Relaxed structures: C2/m Ni3Sn4(100) on P63/mmc Ru(10-10)

4 cells of Ni3Sn4(100) on 7 of Ru(10-10), with [001] along [1-21-3]; the film is strained by −1.2% and −2.9% in the plane and +2.0% along its normal. The learned potential PET-MAD placed the film on the substrate, for up to three pairs of terminations. DFT then relaxed up to 6 Å on each side of the interface, with the rest of the substrate held and the rest of the film rigid, and the same atoms of each slab alone.

The strained slab of C2/m Ni3Sn4(100) alone (24 Ni and 32 Sn atoms), relaxed in r2SCAN+rVV10:
56
Lattice="2.6992 4.2669 0 -13.4958 8.5338 0 0 0 24" pbc="T T F"
Ni -1.31 3.737 6.63
Ni -8.064 7.997 6.626
Sn -2.167 6.07 7.025
Sn -8.909 10.332 7.031
Sn 1.021 3.245 7.137
Sn -5.732 7.516 7.142
Ni -3.446 3.996 7.84
Ni -10.196 8.26 7.838
Sn -2.078 1.936 8.19
Sn -5.839 4.39 8.171
Sn -8.823 6.205 8.199
Sn -12.588 8.657 8.168
Ni -4.264 6.315 8.911
Ni -11.011 10.581 8.911
Ni -0.93 4.237 9.009
Ni -7.677 8.504 9.008
Ni 1.556 4.34 9.717
Ni -1.822 6.58 9.673
Ni -5.19 8.607 9.721
Ni -8.57 10.847 9.676
Sn 0.185 2.254 10.28
Sn -3.15 4.403 10.3
Sn -6.561 6.522 10.283
Sn -9.898 8.67 10.299
Sn -0.294 5.224 11.4
Sn -3.645 7.343 11.397
Sn -7.042 9.491 11.402
Sn -10.395 11.611 11.396
Ni -0.572 1.024 12.288
Ni -3.946 3.157 12.288
Ni -7.32 5.29 12.288
Ni -10.694 7.424 12.288
Sn -1.548 3.213 13.193
Sn -4.921 5.346 13.193
Sn -8.295 7.48 13.193
Sn -11.669 9.613 13.193
Sn 1.359 4.074 14.351
Sn -2.015 6.208 14.351
Sn -5.388 8.341 14.351
Sn -8.762 10.475 14.351
Ni -0.006 1.916 14.832
Ni -3.38 4.05 14.832
Ni -6.753 6.183 14.832
Ni -10.127 8.317 14.832
Ni -0.911 4.221 15.58
Ni -4.285 6.354 15.58
Ni -7.659 8.488 15.58
Ni -11.033 10.621 15.58
Sn -2.292 2.044 16.374
Sn -5.666 4.177 16.374
Sn -9.039 6.311 16.374
Sn -12.413 8.444 16.374
Sn 0.568 2.829 17.333
Sn -2.805 4.962 17.333
Sn -6.179 7.096 17.333
Sn -9.553 9.229 17.333

The interface (24 Ni, 70 Ru and 32 Sn atoms), relaxed in r2SCAN+rVV10:
126
Lattice="2.6992 4.2669 0 -13.4958 8.5338 0 0 0 35.84" pbc="T T F"
Ru -2.698 3.196 6.642
Ru 0.001 3.196 6.642
Ru -10.796 7.463 6.642
Ru -8.096 7.463 6.642
Ru -5.397 7.463 6.642
Ru -2.698 7.463 6.642
Ru -10.796 11.73 6.642
Ru -1.348 1.063 7.304
Ru -6.746 5.33 7.304
Ru -4.047 5.33 7.304
Ru -1.348 5.33 7.304
Ru -12.144 9.597 7.304
Ru -9.445 9.597 7.304
Ru -6.746 9.597 7.304
Ru -4.05 3.199 8.827
Ru -1.35 3.199 8.827
Ru 1.349 3.199 8.827
Ru -9.448 7.466 8.827
Ru -6.749 7.466 8.827
Ru -4.05 7.466 8.827
Ru -9.448 11.732 8.827
Ru 0 1.065 9.597
Ru -8.098 5.332 9.597
Ru -5.399 5.332 9.597
Ru -2.699 5.332 9.597
Ru 0 5.332 9.597
Ru -10.797 9.598 9.597
Ru -8.098 9.598 9.597
Ru -2.7 3.2 11.181
Ru -0.001 3.2 11.181
Ru -10.797 7.466 11.181
Ru -8.098 7.466 11.181
Ru -5.399 7.466 11.181
Ru -2.7 7.466 11.181
Ru -10.797 11.733 11.181
Ru -1.351 1.068 11.946
Ru -6.746 5.332 11.939
Ru -4.05 5.333 11.934
Ru -1.351 5.332 11.942
Ru -12.149 9.602 11.948
Ru -9.451 9.601 11.954
Ru -6.747 9.601 11.951
Ru -4.064 3.201 13.495
Ru -1.364 3.212 13.512
Ru 1.357 3.202 13.532
Ru -9.445 7.468 13.528
Ru -6.741 7.459 13.515
Ru -4.062 7.453 13.505
Ru -9.459 11.735 13.537
Ru -0.001 1.082 14.311
Ru -8.093 5.317 14.3
Ru -5.417 5.32 14.284
Ru -2.707 5.338 14.29
Ru -0.006 5.348 14.301
Ru -10.795 9.605 14.328
Ru -8.085 9.592 14.298
Ru -2.714 3.228 15.744
Ru -2.713 7.463 15.74
Ru -0.011 3.221 15.762
Ru -8.107 7.441 15.788
Ru -5.383 7.425 15.773
Ru -10.776 7.46 15.792
Ru -10.787 11.76 15.814
Ru -1.349 1.146 16.555
Ru -6.75 5.276 16.62
Ru -4.054 5.312 16.648
Ru -9.437 9.551 16.583
Ru -6.748 9.599 16.576
Ru -12.141 9.65 16.624
Ru -1.337 5.33 16.65
Ni -1.943 3.254 18.014
Ni -9.321 7.436 17.953
Sn -6.542 7.483 18.239
Sn 0.611 3.51 18.302
Sn -2.217 7.305 18.314
Sn -9.274 11.676 18.267
Ni -3.425 5.096 19.028
Ni -10.402 9.432 19.009
Ni -7.867 9.464 19.258
Ni -1.005 5.156 19.696
Ni -4.482 7.341 19.863
Ni -11.198 11.628 20.06
Sn -5.805 5.189 20.15
Sn -9.295 7.365 20.342
Sn -2.428 3.061 20.383
Sn -12.555 9.498 20.356
Sn -6.334 8.285 21.378
Sn -2.938 6.046 21.476
Sn -9.595 10.278 21.461
Sn 0.438 3.964 21.555
Ni -3.917 8.29 22.304
Ni -0.55 6.137 22.36
Ni -7.255 10.422 22.381
Ni -10.633 12.533 22.395
Sn -4.204 4.101 23.21
Sn -7.532 6.252 23.196
Sn -10.929 8.377 23.231
Sn -0.83 1.952 23.254
Sn -1.32 4.903 24.39
Sn -4.694 7.037 24.39
Sn -8.068 9.17 24.39
Sn -11.442 11.304 24.39
Ni -2.67 2.772 24.912
Ni -6.044 4.905 24.912
Ni -9.418 7.039 24.912
Ni -12.792 9.172 24.912
Ni -0.216 2.916 25.722
Ni -3.589 5.049 25.722
Ni -6.963 7.183 25.722
Ni -10.337 9.316 25.722
Sn 1.134 5.051 26.282
Sn -2.24 7.185 26.282
Sn -5.614 9.319 26.282
Sn -8.988 11.452 26.282
Sn -2.11 3.654 27.489
Sn -5.484 5.787 27.489
Sn -8.858 7.921 27.489
Sn -12.232 10.054 27.489
Ni 0.343 3.8 28.206
Ni -3.031 5.933 28.206
Ni -6.405 8.067 28.206
Ni -9.779 10.2 28.206
Sn -0.71 5.868 29.188
Sn -4.084 8.002 29.188
Sn -7.457 10.135 29.188
Sn -10.832 12.269 29.188

The strained slab of C2/m Ni3Sn4(100) alone (24 Ni and 32 Sn atoms), relaxed in r2SCAN+rVV10:
56
Lattice="2.6992 4.2669 0 -13.4958 8.5338 0 0 0 24" pbc="T T F"
Sn 1.123 5.035 6.656
Sn -2.251 7.169 6.655
Sn -5.624 9.302 6.655
Sn -8.998 11.436 6.656
Ni -0.2 2.944 7.353
Ni -3.574 5.077 7.353
Ni -6.947 7.211 7.353
Ni -10.321 9.344 7.353
Ni -1.114 5.232 8.087
Ni -4.488 7.365 8.087
Ni -7.862 9.499 8.087
Ni -11.236 11.632 8.087
Sn -2.47 3.088 8.437
Sn -5.844 5.221 8.437
Sn -9.218 7.355 8.437
Sn -12.592 9.488 8.437
Sn 0.441 3.956 9.735
Sn -2.933 6.09 9.735
Sn -6.307 8.223 9.735
Sn -9.681 10.356 9.735
Ni -0.518 6.175 10.575
Ni -3.892 8.308 10.575
Ni -7.266 10.441 10.575
Ni -10.64 12.575 10.575
Sn -0.804 1.989 11.444
Sn -4.178 4.123 11.444
Sn -7.552 6.256 11.444
Sn -10.926 8.39 11.444
Sn -1.305 4.928 12.614
Sn -4.679 7.062 12.614
Sn -8.053 9.195 12.614
Sn -11.427 11.329 12.614
Ni -2.656 2.797 13.137
Ni -6.03 4.93 13.137
Ni -9.404 7.064 13.137
Ni -12.778 9.197 13.137
Ni -0.201 2.941 13.947
Ni -3.575 5.074 13.947
Ni -6.949 7.208 13.947
Ni -10.323 9.341 13.947
Sn 1.149 5.076 14.507
Sn -2.226 7.21 14.507
Sn -5.599 9.343 14.507
Sn -8.973 11.477 14.507
Sn -2.095 3.679 15.714
Sn -5.469 5.812 15.714
Sn -8.843 7.946 15.714
Sn -12.217 10.079 15.714
Ni 0.358 3.825 16.431
Ni -3.016 5.958 16.431
Ni -6.39 8.092 16.431
Ni -9.764 10.225 16.431
Sn -0.695 5.893 17.413
Sn -4.069 8.027 17.413
Sn -7.443 10.16 17.413
Sn -10.817 12.293 17.413

The interface (24 Ni, 70 Ru and 32 Sn atoms), relaxed in r2SCAN+rVV10:
126
Lattice="2.6992 4.2669 0 -13.4958 8.5338 0 0 0 35.84" pbc="T T F"
Ru -2.698 3.196 6.778
Ru 0.001 3.196 6.778
Ru -10.796 7.463 6.778
Ru -8.096 7.463 6.778
Ru -5.397 7.463 6.778
Ru -2.698 7.463 6.778
Ru -10.796 11.73 6.778
Ru -1.348 1.063 7.439
Ru -6.746 5.33 7.439
Ru -4.047 5.33 7.439
Ru -1.348 5.33 7.439
Ru -12.144 9.597 7.439
Ru -9.445 9.597 7.439
Ru -6.746 9.597 7.439
Ru -4.05 3.199 8.963
Ru -1.35 3.199 8.963
Ru 1.349 3.199 8.963
Ru -9.448 7.466 8.963
Ru -6.749 7.466 8.963
Ru -4.05 7.466 8.963
Ru -9.448 11.732 8.963
Ru 0 1.065 9.732
Ru -8.098 5.332 9.732
Ru -5.399 5.332 9.732
Ru -2.699 5.332 9.732
Ru 0 5.332 9.732
Ru -10.797 9.598 9.732
Ru -8.098 9.598 9.732
Ru -2.7 3.2 11.317
Ru -0.001 3.2 11.317
Ru -10.797 7.466 11.317
Ru -8.098 7.466 11.317
Ru -5.399 7.466 11.317
Ru -2.7 7.466 11.317
Ru -10.797 11.733 11.317
Ru -1.342 1.063 12.079
Ru -6.75 5.335 12.08
Ru -4.047 5.331 12.075
Ru -1.344 5.33 12.071
Ru -12.142 9.594 12.084
Ru -9.449 9.599 12.092
Ru -6.749 9.601 12.087
Ru -4.038 3.19 13.64
Ru -1.334 3.189 13.642
Ru 1.363 3.192 13.634
Ru -4.044 7.473 13.649
Ru -9.438 7.463 13.67
Ru -6.736 7.467 13.666
Ru -9.441 11.735 13.662
Ru -5.379 5.317 14.415
Ru -2.699 5.304 14.414
Ru 0.002 5.326 14.414
Ru 0.021 1.055 14.454
Ru -8.082 5.339 14.452
Ru -10.788 9.581 14.475
Ru -8.091 9.62 14.458
Ru -2.662 3.166 15.928
Ru 0.033 3.173 15.887
Ru -5.379 7.449 15.913
Ru -2.688 7.447 15.899
Ru -8.074 7.481 15.908
Ru -10.821 11.729 15.865
Ru -10.798 7.481 15.991
Ru -1.345 1.123 16.738
Ru -4.041 5.219 16.669
Ru -6.731 5.317 16.719
Ru -1.352 5.378 16.667
Ru -9.389 9.542 16.749
Ru -6.746 9.699 16.747
Ru -12.154 9.529 16.905
Ni -3.797 3.155 18.255
Sn -6.756 7.574 18.29
Sn -0.16 3.832 18.416
Sn -3.61 7.119 18.39
Sn -10.568 11.299 18.413
Ni -10.766 6.921 18.585
Ni -7.517 4.96 19.134
Ni -0.659 0.722 19.157
Sn -4.971 4.974 19.953
Sn -11.78 9.166 20.011
Sn -1.996 2.65 20.104
Sn -8.742 6.929 20.132
Sn -8.891 10.05 20.997
Sn -2.149 5.803 21.123
Sn 1.174 3.666 21.221
Sn -5.602 7.943 21.209
Ni -0.172 1.518 21.71
Ni -6.918 5.769 21.69
Ni -3.561 3.676 21.783
Ni -10.337 7.949 21.754
Ni -1.097 3.804 22.541
Ni -4.479 5.927 22.512
Ni -7.867 8.066 22.499
Ni -11.2 10.196 22.512
Sn -5.829 3.78 23.046
Sn -2.434 1.667 23.108
Sn -9.212 5.937 23.096
Sn -12.563 8.042 23.055
Sn 0.418 2.466 24.241
Sn -2.956 4.599 24.241
Sn -6.33 6.733 24.241
Sn -9.704 8.866 24.241
Ni -0.544 4.679 25.088
Ni -3.918 6.813 25.088
Ni -7.292 8.946 25.088
Ni -10.666 11.08 25.088
Sn 1.864 4.749 25.967
Sn -1.51 6.883 25.967
Sn -4.884 9.016 25.967
Sn -8.258 11.149 25.967
Sn -1.271 3.529 27.255
Sn -4.645 5.662 27.255
Sn -8.019 7.796 27.255
Sn -11.393 9.929 27.255
Ni 0.067 5.642 27.589
Ni -3.307 7.775 27.589
Ni -6.681 9.908 27.589
Ni -10.055 12.042 27.589
Ni -0.177 1.523 28.306
Ni -3.551 3.657 28.306
Ni -6.925 5.79 28.306
Ni -10.299 7.924 28.306
Sn 1.201 3.706 29.097
Sn -2.173 5.839 29.097
Sn -5.547 7.973 29.097
Sn -8.921 10.106 29.097

The strained slab of C2/m Ni3Sn4(100) alone (24 Ni and 32 Sn atoms), relaxed in r2SCAN+rVV10:
56
Lattice="2.6992 4.2669 0 -13.4958 8.5338 0 0 0 24" pbc="T T F"
Sn -0.264 4.919 6.574
Sn -3.638 7.052 6.574
Sn -7.012 9.186 6.574
Sn -10.386 11.319 6.574
Ni -0.64 0.592 7.546
Ni -4.014 2.725 7.546
Ni -7.388 4.859 7.546
Ni -10.762 6.992 7.546
Sn -1.543 2.899 8.3
Sn -4.917 5.032 8.3
Sn -8.29 7.166 8.3
Sn -11.664 9.299 8.3
Sn 1.277 3.622 9.506
Sn -2.097 5.756 9.506
Sn -5.471 7.889 9.506
Sn -8.845 10.023 9.506
Ni -0.068 1.497 10.007
Ni -3.441 3.631 10.007
Ni -6.815 5.764 10.007
Ni -10.189 7.898 10.007
Ni -0.999 3.759 10.883
Ni -4.373 5.892 10.883
Ni -7.747 8.026 10.883
Ni -11.12 10.159 10.883
Sn -2.343 1.634 11.366
Sn -5.717 3.767 11.367
Sn -9.091 5.901 11.366
Sn -12.465 8.034 11.367
Sn 0.522 2.43 12.556
Sn -2.852 4.564 12.556
Sn -6.226 6.697 12.556
Sn -9.6 8.83 12.556
Ni -0.439 4.643 13.403
Ni -3.813 6.777 13.403
Ni -7.187 8.91 13.403
Ni -10.561 11.044 13.403
Sn 1.968 4.713 14.282
Sn -1.406 6.847 14.282
Sn -4.78 8.98 14.282
Sn -8.154 11.113 14.282
Sn -1.167 3.493 15.571
Sn -4.54 5.626 15.571
Sn -7.915 7.76 15.571
Sn -11.289 9.893 15.571
Ni 0.171 5.606 15.904
Ni -3.203 7.739 15.904
Ni -6.577 9.873 15.904
Ni -9.951 12.006 15.904
Ni -0.072 1.487 16.622
Ni -3.446 3.621 16.622
Ni -6.82 5.754 16.622
Ni -10.194 7.888 16.622
Sn 1.306 3.67 17.413
Sn -2.068 5.803 17.413
Sn -5.442 7.937 17.413
Sn -8.816 10.07 17.413
